Relaxed surfaces of La2BiTe (I41/amd)

Miller indices refer to the conventional cell with roughly a = 6.6 Å, c = 13.1 Å. A slab's termination, or an adsorbate's site, needn't be the most stable one. Unless it was free, the lattice is the bulk crystal's, which may come from another functional.

A (001) slab (4 Bi, 8 La and 4 Te atoms), relaxed in r2SCAN+rVV10:
16
Lattice="6.5423 0 0 0 6.5423 0 0 0 25.4871" pbc="T T F"
Te 3.271 1.636 7.738
Bi 0 4.907 7.657
La 0 1.636 8.032
La 3.271 4.907 7.98
La 3.271 1.636 11.089
La 0 4.907 11.072
Bi 3.271 4.907 11.138
Te 0 1.636 11.174
Bi 3.271 1.636 14.349
Te 0 4.907 14.313
La 0 1.636 14.415
La 3.271 4.907 14.398
La 3.271 1.636 17.507
La 0 4.907 17.455
Te 3.271 4.907 17.749
Bi 0 1.636 17.83

A (100) slab (8 Bi, 16 La and 8 Te atoms), relaxed in r2SCAN+rVV10:
32
Lattice="6.5423 0 0 0 13.0998 0 0 0 25.4534" pbc="T T F"
Bi 4.907 1.648 7.65
Te 1.636 4.931 7.728
Te 4.907 8.169 7.728
Bi 1.636 11.452 7.65
La 1.636 1.615 7.977
La 4.907 4.879 8.005
La 1.636 8.221 8.005
La 4.907 11.485 7.977
Te 1.636 1.634 11.123
La 4.907 1.635 11.052
La 1.636 4.907 11.094
Bi 4.907 4.911 11.147
Bi 1.636 8.189 11.147
La 4.907 8.193 11.094
La 1.636 11.465 11.052
Te 4.907 11.466 11.123
Bi 4.907 1.639 14.306
Te 1.636 4.916 14.33
Te 4.907 8.183 14.33
Bi 1.636 11.461 14.306
La 1.636 1.643 14.36
La 4.907 4.915 14.401
La 1.636 8.185 14.401
La 4.907 11.457 14.36
La 4.907 1.671 17.448
La 1.636 11.429 17.448
La 1.636 4.935 17.476
La 4.907 8.165 17.476
Te 1.636 1.619 17.726
Te 4.907 11.481 17.726
Bi 4.907 4.902 17.803
Bi 1.636 8.197 17.803
